Relaxed structures from a DFT study of F on O's site next to a vacancy of Al in Al2O3 (C2/m)

They can include metastable forms and reference structures, such as a clean host or a free molecule. Learned potentials proposed many of the starting structures, and made any amorphous part.

A periodic cell (Al75FO113, charge -2), relaxed in DD-r2SCAN (33.2% exact exchange):
189
Lattice="1.3586 11.5454 -5.41 -10.3475 5.7727 -5.41 3.1359 7.2159 10.82" pbc="T T T"
Al -8.324 14.435 -9.218
Al -8.329 17.331 -9.214
O -7.965 11.565 -7.536
O -7.957 14.447 -7.519
O -7.955 17.341 -7.514
Al -5.159 12.855 -7.014
Al -5.144 15.818 -7.014
O -4.23 14.359 -6.734
Al -8.153 10.101 -6.413
Al -8.248 12.985 -6.388
Al -2.401 14.39 -6.428
Al -8.254 15.89 -6.392
O -6.439 12.99 -5.783
O -6.435 15.876 -5.781
O -6.436 18.757 -5.776
O -0.558 11.547 -5.736
O -6.536 10.097 -5.638
O -8.451 11.607 -5.05
O -2.543 15.883 -5.052
O -8.449 8.599 -5.039
O -2.518 10.102 -4.96
O -2.531 13.004 -5.03
O -8.416 14.453 -5.045
Al -6.601 8.7 -4.456
Al -6.607 11.483 -4.45
Al -6.583 5.768 -4.433
Al -0.738 10.111 -4.383
Al -0.731 13.002 -4.392
Al -6.589 14.41 -4.434
Al -6.592 17.316 -4.431
Al -6.607 20.206 -4.416
O -4.765 8.62 -4.105
O 1.092 10.109 -4.078
O -4.768 11.551 -4.11
O 1.08 12.999 -4.081
O -4.758 14.433 -4.11
O -4.758 17.317 -4.114
Al -3.843 7.182 -3.819
Al -3.876 10.088 -3.843
Al -3.842 12.98 -3.818
Al -3.835 15.872 -3.823
O -6.887 4.303 -3.302
O -6.892 7.2 -3.304
O -1.032 8.653 -3.276
O -1.037 11.571 -3.266
O -6.883 12.981 -3.309
O -1.033 14.484 -3.288
O -6.892 15.871 -3.304
O -6.885 18.747 -3.294
O -6.915 21.643 -3.29
O -6.918 10.085 -3.229
O -3.456 4.301 -2.121
O -3.449 7.2 -2.119
O -3.47 10.098 -2.126
O -3.442 12.988 -2.122
O -3.425 15.871 -2.137
O -3.429 18.767 -2.138
Al -0.618 5.77 -1.604
Al -6.517 7.193 -1.611
Al -0.645 8.685 -1.592
Al -6.496 10.092 -1.567
Al -0.65 11.605 -1.577
Al -6.507 12.977 -1.615
Al -0.651 14.573 -1.58
Al -6.497 15.876 -1.607
Al -6.498 18.747 -1.599
Al -6.524 21.642 -1.601
O 0.299 4.327 -1.303
O -5.586 5.74 -1.318
O 0.266 7.237 -1.302
O -5.577 8.632 -1.293
O 0.264 10.139 -1.301
O -5.57 11.543 -1.299
O 0.252 13.065 -1.307
O -5.575 14.426 -1.331
O -5.55 17.312 -1.333
O -5.582 20.203 -1.324
O 0.33 15.933 -1.188
Al -3.758 5.753 -1.005
Al -3.761 8.659 -1.006
Al -3.751 11.549 -0.99
Al 2.077 13.024 -0.969
Al -3.756 14.432 -0.998
Al -3.669 17.318 -1.02
Al -3.756 20.206 -1.003
O -1.925 2.893 -0.369
O -1.927 5.772 -0.386
O -1.944 8.673 -0.37
O -1.942 11.56 -0.353
O -7.778 13.006 -0.373
O -1.959 14.453 -0.362
O -7.782 10.091 -0.349
O -1.913 17.32 -0.283
Al -0.013 17.328 -0.061
O -3.951 15.874 0.34
O -3.949 18.764 0.336
O -3.902 7.208 0.364
O -3.915 10.103 0.375
O 1.928 11.562 0.369
O -3.922 12.989 0.364
O 1.951 14.436 0.384
O -3.918 21.646 0.355
Al -2.079 4.301 0.925
Al -2.088 7.263 0.936
Al -2.106 10.125 1.012
Al -8.059 11.545 0.995
Al -2.095 13.031 1
Al -2.2 15.896 0.995
Al -2.198 18.744 0.991
O -0.292 4.349 1.327
O -0.302 7.243 1.325
O -6.132 8.661 1.311
O -0.277 10.144 1.311
O -6.163 11.548 1.311
O -0.265 13.088 1.328
O -6.135 14.429 1.301
O -0.348 16.021 1.333
O -6.13 17.319 1.302
O -0.346 18.616 1.333
O -6.121 20.209 1.311
Al 0.652 2.9 1.603
Al 0.64 5.798 1.588
Al -5.202 7.222 1.587
Al 0.648 8.691 1.595
Al -5.224 10.117 1.594
Al 0.638 11.616 1.601
Al -5.218 12.981 1.596
Al 0.661 14.59 1.611
Al -5.212 15.872 1.598
Al -5.203 18.759 1.596
F -2.412 5.782 1.977
O -2.395 8.642 2.119
O -2.397 11.569 2.12
O -2.454 14.452 2.117
O -2.402 17.321 2.122
O -2.456 20.188 2.112
Al -0.769 17.313 2.869
O 1.143 5.789 3.23
O 1.055 2.895 3.293
O 1.056 8.676 3.281
O -4.811 10.106 3.285
O 1.021 11.553 3.296
O -4.822 12.978 3.293
O 1.118 14.435 3.292
O -4.831 15.853 3.286
O 1.127 20.185 3.29
O 0.988 17.312 3.389
Al -2.005 8.559 3.828
Al -2.002 11.561 3.818
Al -2.022 14.546 3.811
O -0.967 15.887 4.003
O -0.962 18.739 4.002
O -1.11 10.077 4.088
O -6.952 11.538 4.101
O -1.102 13.038 4.09
O -6.949 14.413 4.096
O -1.032 7.19 4.223
Al 0.789 4.363 4.38
Al 0.786 7.208 4.381
Al 0.716 10.095 4.429
Al -5.118 11.543 4.426
Al 0.728 13.008 4.403
Al -5.118 14.432 4.431
Al 0.785 15.865 4.463
Al 0.789 18.756 4.465
O -3.316 8.646 5.044
O 2.557 10.111 5.032
O -3.291 11.534 5.049
O 2.561 12.975 5.046
O -3.302 14.423 5.043
O 2.578 15.865 5.08
O 0.553 5.781 5.629
O 0.596 8.661 5.783
O 0.571 11.532 5.769
O -5.274 12.968 5.778
O 0.599 14.414 5.786
Al 2.389 8.656 6.391
Al -3.443 10.065 6.396
Al 2.394 11.543 6.383
Al 2.407 14.429 6.407
O -1.615 9.994 6.736
O -1.619 12.937 6.724
Al -0.687 8.494 7.017
Al -0.713 11.466 7.001
O 2.073 7.219 7.522
O 2.106 10.111 7.522
O 2.099 12.984 7.527
Al 2.461 7.207 9.216
Al 2.508 10.103 9.215

A periodic cell (Al75FO113, net moment 2 μB), relaxed in r2SCAN:
189
Lattice="1.3651 11.64 -5.4524 -10.4439 5.82 -5.4524 3.1743 7.275 10.9047" pbc="T T T"
Al -8.435 14.562 -9.294
Al -8.44 17.451 -9.294
O -7.985 11.641 -7.589
O -8.017 14.556 -7.592
O -8.019 17.459 -7.587
Al -5.192 15.959 -7.058
Al -5.193 12.969 -7.046
O -4.277 14.488 -6.786
O -4.196 11.583 -6.698
Al -8.237 10.193 -6.456
Al -8.313 13.096 -6.452
Al -2.439 14.525 -6.447
Al -8.324 16 -6.449
O -0.576 11.648 -5.824
O -6.51 13.094 -5.818
O -6.489 15.998 -5.815
O -6.491 18.918 -5.819
O -6.469 10.19 -5.667
Al -4.534 10.295 -5.446
O -2.604 10.189 -5.233
O -8.519 8.72 -5.087
O -8.503 11.648 -5.084
O -2.563 13.097 -5.082
O -8.485 14.554 -5.088
O -2.588 15.998 -5.093
Al -6.645 5.832 -4.453
Al -0.763 13.093 -4.46
Al -6.636 14.522 -4.464
Al -6.648 17.442 -4.456
Al -6.655 20.362 -4.452
Al -6.748 8.746 -4.441
Al -0.843 10.191 -4.445
Al -6.714 11.624 -4.402
O -4.835 8.761 -4.331
O -4.878 11.571 -4.178
O 1.055 10.185 -4.129
O 1.075 13.093 -4.127
O -4.799 14.48 -4.114
O -4.806 17.43 -4.123
Al -3.839 7.35 -3.857
Al -3.875 12.965 -3.849
Al -3.881 15.951 -3.845
O -6.951 4.371 -3.315
O -6.958 7.286 -3.312
O -1.077 8.724 -3.32
O -7.055 10.159 -3.253
O -1.083 11.644 -3.316
O -6.999 13.092 -3.299
O -1.064 14.554 -3.319
O -6.96 15.988 -3.322
O -6.962 18.904 -3.32
O -6.949 21.815 -3.315
O -3.491 4.355 -2.136
O -3.506 7.292 -2.139
O -3.431 10.184 -2.052
O -3.493 13.076 -2.126
O -3.475 15.996 -2.134
O -3.471 18.912 -2.129
Al -0.65 2.922 -1.611
Al -0.639 5.81 -1.608
Al -6.561 7.259 -1.608
Al -0.654 8.727 -1.622
Al -6.567 10.18 -1.59
Al -0.665 11.636 -1.618
Al -6.568 13.091 -1.606
Al -0.658 14.546 -1.62
Al -6.57 16 -1.614
Al -0.655 17.465 -1.627
Al -6.566 18.909 -1.61
Al -6.545 21.825 -1.608
O 0.31 4.365 -1.325
O -5.635 5.799 -1.318
O 0.283 7.276 -1.326
O -5.61 8.73 -1.347
O 0.273 10.185 -1.32
O -5.62 11.63 -1.32
O 0.268 13.09 -1.316
O -5.632 14.546 -1.312
O 0.267 16.006 -1.31
O -5.628 17.453 -1.324
O -5.62 20.361 -1.322
Al -3.793 5.804 -1.013
Al -3.804 8.693 -0.951
Al -3.805 11.674 -0.952
Al 2.114 13.089 -0.998
Al -3.795 14.543 -1.018
Al -3.791 17.455 -1.005
Al -3.788 20.372 -0.993
O -1.953 2.92 -0.372
O -1.959 5.827 -0.38
O -1.968 8.75 -0.387
O -7.863 10.181 -0.355
O -1.969 11.622 -0.374
O -7.863 13.091 -0.366
O -1.958 14.543 -0.369
O -1.948 17.458 -0.38
O -3.949 7.27 0.368
O -3.953 10.186 0.408
O 1.961 11.641 0.368
O -3.943 13.106 0.386
O 1.954 14.552 0.372
O -3.937 16.013 0.371
O -3.932 18.906 0.372
O -3.944 21.822 0.38
Al -2.105 15.982 0.935
Al -2.096 18.955 0.948
Al -2.126 4.357 0.984
Al -2.114 7.268 0.996
Al -2.12 10.194 1.007
Al -8.026 11.637 1.004
Al -2.115 13.112 1.022
O -0.29 4.371 1.325
O -0.281 7.284 1.317
O -6.172 8.714 1.316
O -0.277 10.191 1.322
O -6.18 11.637 1.322
O -0.279 13.103 1.319
O -6.177 14.553 1.324
O -0.3 16.014 1.343
O -6.171 17.463 1.318
O -0.284 18.918 1.321
O -6.173 20.366 1.325
Al 0.637 2.911 1.613
Al 0.65 5.822 1.606
Al -5.244 7.25 1.618
Al 0.668 8.736 1.606
Al -5.253 10.178 1.632
Al 0.663 11.646 1.61
Al -5.252 13.094 1.623
Al 0.657 14.559 1.61
Al -5.24 16.006 1.617
Al 0.654 17.465 1.594
Al -5.234 18.917 1.617
F -2.42 17.46 2.013
O -2.433 5.819 2.124
O -2.425 8.73 2.126
O -2.423 11.66 2.139
O -2.408 14.605 2.145
O -2.407 20.337 2.136
O 1.041 2.906 3.322
O 1.046 5.824 3.317
O 1.054 8.74 3.318
O -4.84 10.185 3.334
O 1.05 11.658 3.32
O -4.836 13.095 3.323
O 1.054 14.565 3.316
O -4.811 16.006 3.317
O 1.146 17.436 3.256
O 1.09 20.37 3.299
Al -2.021 8.749 3.832
Al -2.025 11.68 3.851
Al -2.067 14.637 3.867
O -1.096 7.285 4.127
O -1.097 10.21 4.124
O -6.98 11.642 4.128
O -1.113 13.158 4.125
O -6.989 14.554 4.12
O -1.067 16.041 4.341
Al 0.844 16.024 4.446
Al 0.808 18.902 4.404
Al 0.751 4.366 4.452
Al 0.75 7.281 4.451
Al 0.746 10.198 4.454
Al -5.146 11.646 4.473
Al 0.736 13.113 4.464
Al -5.162 14.553 4.457
O -3.318 8.734 5.08
O 2.578 10.188 5.083
O -3.319 11.65 5.096
O 2.586 13.09 5.083
O -3.36 14.549 5.092
O 2.614 15.991 5.089
O 0.589 5.818 5.81
O 0.589 8.731 5.815
O 0.585 11.649 5.815
O -5.321 13.089 5.83
O 0.629 14.545 5.82
Al 2.425 11.644 6.448
Al 2.421 8.734 6.452
Al -3.481 10.189 6.474
Al 2.435 14.545 6.455
O -1.638 10.199 6.768
O -1.62 13.147 6.777
Al -0.706 8.742 7.057
Al -0.711 11.669 7.062
O 2.121 7.275 7.584
O 2.117 10.191 7.584
O 2.118 13.091 7.591
Al 2.522 7.276 9.294

A periodic cell (Al75FO113, charge -1, net moment 1 μB), relaxed in r2SCAN:
189
Lattice="1.3651 11.64 -5.4524 -10.4439 5.82 -5.4524 3.1743 7.275 10.9047" pbc="T T T"
Al -8.445 14.561 -9.297
Al -8.438 17.452 -9.296
O -7.987 11.639 -7.592
O -8.026 14.555 -7.594
O -8.03 17.455 -7.584
Al -5.193 15.955 -7.061
Al -5.183 12.953 -7.038
O -4.276 14.485 -6.785
O -4.193 11.572 -6.684
Al -8.312 13.092 -6.452
Al -8.222 10.185 -6.447
Al -2.437 14.524 -6.446
Al -8.331 15.997 -6.449
O -0.571 11.66 -5.822
O -6.512 13.101 -5.825
O -6.492 15.998 -5.818
O -6.496 18.911 -5.816
O -6.479 10.185 -5.665
Al -4.532 10.186 -5.446
O -2.59 10.187 -5.234
O -8.503 8.715 -5.086
O -8.502 11.659 -5.09
O -2.558 13.105 -5.08
O -8.489 14.558 -5.088
O -2.583 15.998 -5.092
Al -6.642 5.845 -4.458
Al -0.854 10.186 -4.454
Al -0.758 13.092 -4.463
Al -6.635 14.517 -4.469
Al -6.649 17.44 -4.458
Al -6.656 20.361 -4.452
Al -6.7 8.754 -4.401
Al -6.7 11.612 -4.404
O -4.878 8.807 -4.193
O -4.878 11.562 -4.193
O 1.054 10.187 -4.132
O 1.083 13.098 -4.125
O -4.799 14.478 -4.118
O -4.806 17.425 -4.124
Al -3.889 7.414 -3.86
Al -3.881 12.949 -3.863
Al -3.879 15.946 -3.85
O -6.955 4.371 -3.316
O -6.996 7.272 -3.3
O -1.074 8.724 -3.318
O -1.077 11.645 -3.319
O -6.999 13.094 -3.304
O -1.057 14.557 -3.321
O -6.959 15.986 -3.324
O -6.959 18.9 -3.321
O -6.945 21.814 -3.32
O -7.108 10.184 -3.24
O -3.491 4.354 -2.135
O -3.504 7.282 -2.136
O -3.496 13.074 -2.135
O -3.477 15.995 -2.137
O -3.475 18.913 -2.129
O -3.405 10.179 -2.037
Al -0.638 2.92 -1.609
Al -0.634 5.808 -1.607
Al -6.565 7.254 -1.608
Al -0.662 8.725 -1.621
Al -6.569 10.177 -1.597
Al -0.671 11.635 -1.621
Al -6.568 13.089 -1.612
Al -0.654 14.548 -1.622
Al -6.57 16 -1.615
Al -0.652 17.469 -1.627
Al -6.575 18.911 -1.609
Al -6.565 21.826 -1.607
O 0.317 4.364 -1.323
O -5.637 5.794 -1.314
O 0.281 7.277 -1.324
O -5.628 8.723 -1.318
O 0.266 10.183 -1.316
O -5.624 11.63 -1.32
O 0.264 13.088 -1.315
O -5.632 14.546 -1.316
O 0.269 16.009 -1.316
O -5.63 17.455 -1.326
O -5.628 20.363 -1.324
Al -3.791 5.806 -1.02
Al -3.813 8.685 -0.967
Al -3.809 11.67 -0.962
Al 2.11 13.088 -0.997
Al -3.793 14.54 -1.023
Al -3.791 17.454 -1.005
Al -3.796 20.374 -0.993
O -1.945 2.923 -0.374
O -1.954 5.824 -0.377
O -1.969 8.743 -0.378
O -7.865 10.183 -0.355
O -1.971 11.623 -0.373
O -7.863 13.097 -0.371
O -1.958 14.545 -0.376
O -1.949 17.462 -0.385
O -3.949 7.267 0.372
O -3.955 10.186 0.408
O 1.957 11.639 0.371
O -3.945 13.106 0.379
O 1.954 14.55 0.372
O -3.935 16.016 0.366
O -3.936 18.91 0.371
O -3.949 21.82 0.381
Al -2.099 15.98 0.945
Al -2.096 18.958 0.949
Al -2.116 4.358 0.982
Al -2.114 7.27 0.995
Al -2.125 10.195 1.005
Al -8.027 11.638 1.003
Al -2.119 13.118 1.029
O -0.279 4.37 1.326
O -0.279 7.284 1.321
O -6.175 8.711 1.326
O -0.28 10.193 1.325
O -6.179 11.637 1.319
O -0.28 13.105 1.317
O -6.171 14.556 1.317
O -0.288 16.017 1.322
O -6.168 17.461 1.314
O -0.284 18.922 1.319
O -6.182 20.366 1.322
Al 0.658 2.912 1.611
Al 0.661 5.823 1.606
Al -5.246 7.248 1.617
Al 0.665 8.738 1.608
Al -5.256 10.176 1.631
Al 0.659 11.649 1.615
Al -5.251 13.095 1.622
Al 0.658 14.56 1.613
Al -5.234 16.008 1.616
Al 0.656 17.47 1.603
Al -5.24 18.919 1.616
F -2.428 17.467 2.001
O -2.428 5.821 2.124
O -2.427 8.732 2.129
O -2.426 11.661 2.139
O -2.411 14.6 2.14
O -2.402 20.338 2.139
O 1.201 17.462 3.243
O 1.035 2.905 3.328
O 1.036 5.833 3.321
O 1.049 8.746 3.321
O -4.844 10.185 3.333
O 1.05 11.661 3.323
O -4.842 13.091 3.32
O 1.092 14.552 3.305
O -4.808 16.008 3.313
O 1.09 20.373 3.301
Al -2.024 8.759 3.834
Al -2.027 11.703 3.851
Al -2.016 14.703 3.87
O -1.099 7.295 4.129
O -1.102 10.222 4.124
O -6.988 11.638 4.126
O -1.106 13.17 4.117
O -6.98 14.552 4.12
O -1.019 16.078 4.221
Al 0.799 16.034 4.409
Al 0.8 18.893 4.406
Al 0.752 4.369 4.453
Al 0.747 7.286 4.455
Al 0.741 10.207 4.458
Al -5.151 11.649 4.472
Al 0.729 13.129 4.471
Al -5.139 14.558 4.461
O -3.321 8.738 5.08
O 2.578 10.188 5.082
O -3.322 11.648 5.094
O 2.583 13.086 5.088
O -3.341 14.546 5.086
O 2.6 15.986 5.088
O 0.589 5.825 5.81
O 0.588 8.735 5.817
O 0.584 11.647 5.819
O -5.321 13.085 5.826
O 0.612 14.54 5.83
Al 2.425 11.647 6.449
Al 2.426 8.737 6.45
Al -3.481 10.194 6.475
Al 2.412 14.551 6.451
O -1.637 10.209 6.768
O -1.63 13.16 6.784
Al -0.709 8.748 7.062
Al -0.715 11.688 7.063
O 2.136 7.282 7.578
O 2.126 10.191 7.585
O 2.126 13.087 7.595
Al 2.521 7.278 9.293

A periodic cell (Al75FO113, charge -2), relaxed in r2SCAN:
189
Lattice="1.3651 11.64 -5.4524 -10.4439 5.82 -5.4524 3.1743 7.275 10.9047" pbc="T T T"
Al -8.409 14.554 -9.29
Al -8.414 17.473 -9.286
O -8.041 11.659 -7.596
O -8.035 14.565 -7.579
O -8.033 17.482 -7.574
Al -5.209 12.964 -7.068
Al -5.194 15.95 -7.069
O -4.273 14.479 -6.786
Al -8.229 10.184 -6.465
Al -2.429 14.509 -6.481
Al -8.327 13.091 -6.441
Al -8.333 16.02 -6.444
O -0.57 11.641 -5.782
O -6.501 13.097 -5.829
O -6.497 16.006 -5.827
O -6.499 18.911 -5.822
O -6.599 10.18 -5.683
O -8.528 8.668 -5.079
O -8.53 11.704 -5.091
O -2.558 13.111 -5.069
O -8.494 14.57 -5.084
O -2.57 16.014 -5.092
O -2.544 10.184 -4.996
Al -6.645 5.816 -4.466
Al -6.663 8.773 -4.49
Al -6.669 11.576 -4.484
Al -6.651 14.528 -4.467
Al -6.654 17.458 -4.464
Al -0.749 10.194 -4.416
Al -0.742 13.109 -4.424
Al -6.67 20.372 -4.449
O -4.811 8.693 -4.139
O 1.096 10.192 -4.111
O -4.814 11.645 -4.144
O 1.084 13.104 -4.114
O -4.804 14.551 -4.143
O -4.804 17.459 -4.146
Al -3.913 10.171 -3.871
Al -3.873 16.002 -3.853
Al -3.882 7.242 -3.849
Al -3.881 13.087 -3.848
O -6.951 4.339 -3.327
O -6.955 7.261 -3.329
O -1.044 8.724 -3.301
O -6.98 10.168 -3.254
O -1.049 11.666 -3.291
O -6.945 13.087 -3.334
O -1.044 14.603 -3.312
O -6.955 16.001 -3.329
O -6.948 18.901 -3.319
O -6.981 21.821 -3.315
O -3.456 16.001 -2.154
O -3.46 18.92 -2.156
O -3.488 4.337 -2.139
O -3.481 7.259 -2.136
O -3.503 10.181 -2.141
O -3.475 13.094 -2.14
Al -0.624 5.817 -1.617
Al -6.574 7.253 -1.624
Al -0.651 8.755 -1.604
Al -6.553 10.175 -1.579
Al -0.656 11.699 -1.588
Al -6.563 13.084 -1.627
Al -0.655 14.691 -1.591
Al -6.554 16.007 -1.619
Al -6.555 18.901 -1.611
Al -6.581 21.82 -1.613
O 0.301 4.362 -1.314
O -5.635 5.789 -1.328
O 0.267 7.295 -1.312
O -5.627 8.703 -1.303
O 0.265 10.221 -1.31
O -5.62 11.638 -1.308
O 0.254 13.17 -1.317
O -5.624 14.544 -1.341
O -5.599 17.454 -1.342
O -5.632 20.368 -1.334
O 0.332 16.063 -1.2
Al -3.792 5.801 -1.015
Al -3.795 8.73 -1.015
Al -3.785 11.643 -0.998
Al 2.094 13.131 -0.979
Al -3.789 14.55 -1.008
Al -3.701 17.46 -1.029
Al -3.789 20.372 -1.013
O -1.943 2.916 -0.372
O -1.944 5.82 -0.389
O -1.962 8.743 -0.374
O -7.852 10.174 -0.352
O -1.96 11.655 -0.356
O -7.848 13.113 -0.377
O -1.977 14.57 -0.366
O -1.93 17.462 -0.286
Al -0.013 17.47 -0.063
O -3.985 16.004 0.344
O -3.982 18.917 0.339
O -3.935 7.267 0.367
O -3.948 10.186 0.38
O 1.946 11.656 0.372
O -3.955 13.095 0.368
O 1.969 14.554 0.387
O -3.951 21.823 0.359
Al -2.096 4.336 0.933
Al -2.105 7.323 0.945
Al -2.123 10.207 1.022
Al -8.131 11.639 1.003
Al -2.113 13.137 1.01
Al -2.219 16.027 1.005
Al -2.216 18.897 1.002
O -0.293 4.385 1.337
O -0.304 7.302 1.335
O -6.185 8.732 1.321
O -0.278 10.226 1.321
O -6.217 11.642 1.321
O -0.266 13.193 1.338
O -6.189 14.547 1.312
O -0.349 16.151 1.343
O -6.183 17.461 1.311
O -0.348 18.77 1.342
O -6.174 20.375 1.321
Al 0.657 2.923 1.614
Al 0.647 5.846 1.598
Al -5.247 7.282 1.599
Al 0.654 8.762 1.607
Al -5.27 10.2 1.607
Al 0.644 11.709 1.613
Al -5.264 13.087 1.608
Al 0.666 14.707 1.623
Al -5.259 16.002 1.61
Al -5.249 18.913 1.609
F -2.431 5.83 1.999
O -2.413 8.712 2.137
O -2.416 11.664 2.138
O -2.473 14.569 2.135
O -2.421 17.463 2.143
O -2.475 20.354 2.13
Al -0.777 17.455 2.898
O 1.067 2.919 3.317
O 1.157 5.836 3.252
O 1.069 8.747 3.305
O -4.851 10.189 3.31
O 1.034 11.648 3.321
O -4.861 13.085 3.319
O 1.13 14.553 3.316
O -4.869 15.984 3.31
O 1.138 20.351 3.314
O 0.995 17.454 3.415
Al -2.014 11.654 3.849
Al -2.033 14.663 3.841
Al -2.016 8.63 3.859
O -0.974 16.017 4.038
O -0.969 18.894 4.037
O -1.115 10.159 4.12
O -7.009 11.633 4.134
O -1.107 13.144 4.122
O -7.006 14.532 4.128
O -1.036 7.248 4.254
Al 0.8 4.399 4.41
Al 0.797 7.266 4.411
Al 0.739 13.114 4.436
Al 0.727 10.178 4.462
Al -5.159 11.638 4.459
Al -5.158 14.551 4.464
Al 0.795 15.995 4.497
Al 0.799 18.91 4.498
O -3.341 8.718 5.082
O 2.584 10.193 5.071
O -3.316 11.629 5.088
O 2.588 13.082 5.085
O -3.326 14.542 5.082
O 2.605 15.995 5.119
O 0.563 5.828 5.671
O 0.608 8.732 5.829
O 0.583 11.626 5.815
O -5.314 13.075 5.824
O 0.61 14.532 5.832
Al 2.416 8.726 6.443
Al -3.466 10.149 6.447
Al 2.422 11.637 6.435
Al 2.435 14.547 6.459
O -1.623 10.078 6.788
O -1.627 13.045 6.776
Al -0.689 8.567 7.071
Al -0.713 11.562 7.055
O 2.098 7.277 7.582
O 2.133 10.193 7.581
O 2.126 13.09 7.587
Al 2.494 7.267 9.288
Al 2.541 10.186 9.287
